Crystal record: CsLiAuBi (Ama2)

CsLiAuBi was derived from Cs2AuBi (Cmcm; itself a constructed crystal) by replacing 50% of the Cs by K in an ordered pattern, then replacing K by Li.

How was it computed?
Our DFT code relaxed the cell in r2SCAN, with our DFT code's soft PAW datasets, plane waves to 500 eV, Gaussian smearing of 0.02 eV. That geometry also served for G0W0@r2SCAN (VASP).

Computing times, on virtual CPUs of a shared AMD EPYC server
Method | k-points | One run
r2SCAN (our DFT code) | 4×4×4 | 55 s on 1 CPU
r2SCAN+D3(BJ) (GPAW) | 4×4×4 | not given
CAM-B3LYP (VASP) | 2×2×2 | not given
HSE06 (our DFT code) | 2×2×2 | 38 s on 1 CPU
G0W0@r2SCAN (VASP) | 2×2×3 | not given
evGW0@PBEsol (VASP) | 2×2×3 | not given
One run is the wall time to compute the 8-atom cell from scratch, at fixed geometry with those k-points, plus any analysis of its bands, orbitals and charges, which differs between methods.

An atom moved by 0.9 Å as the cell relaxed, so its bonds may not be those that it was built with. The cell's proportions changed by 42% as it relaxed. The G0W0@r2SCAN k-mesh misses a band edge, which was reached by a step of 0.44 eV along the r2SCAN bands. Spin-orbit coupling is left out of the properties listed below, though the crystal holds Bi.

Where are the atoms?
The crystal is orthorhombic (Ama2). Its primitive cell in POSCAR format:
CsLiAuBi
1.0
6.6476 -3.7523 0
6.6476 3.7523 0
0 0 5.8406
Cs Li Au Bi
2 2 2 2
Direct
0.9136 0.4403 0.25
0.4403 0.9136 0.75
0.2217 0.5984 0.75
0.5984 0.2217 0.25
0.9436 0.9436 0
0.9436 0.9436 0.5
0.2799 0.6588 0.25
0.6588 0.2799 0.75

What does the calculation predict?
Band gap (eV): r2SCAN gives 0.44, G0W0@r2SCAN gives 0.68
Formation energy (eV/atom): r2SCAN gives −0.447
Volume per atom (Å³): r2SCAN gives 36.42

In r2SCAN the gap is nearly direct; the valence edge is mainly Bi p. The self-consistent evGW0@PBEsol in the program VASP gives a band gap of 0.61 eV. CAM-B3LYP typically makes a semiconductor's gap 2.5 eV too wide. The hybrid CAM-B3LYP in the program VASP disagrees on the band gap, giving 2.95 eV. Local-orbital PBEsol in the program SIESTA disagrees on the band gap, giving 0.03 eV.

What is known of its stability?
At 0 K, PBEsol in our DFT code finds almost no stiffness against one strain.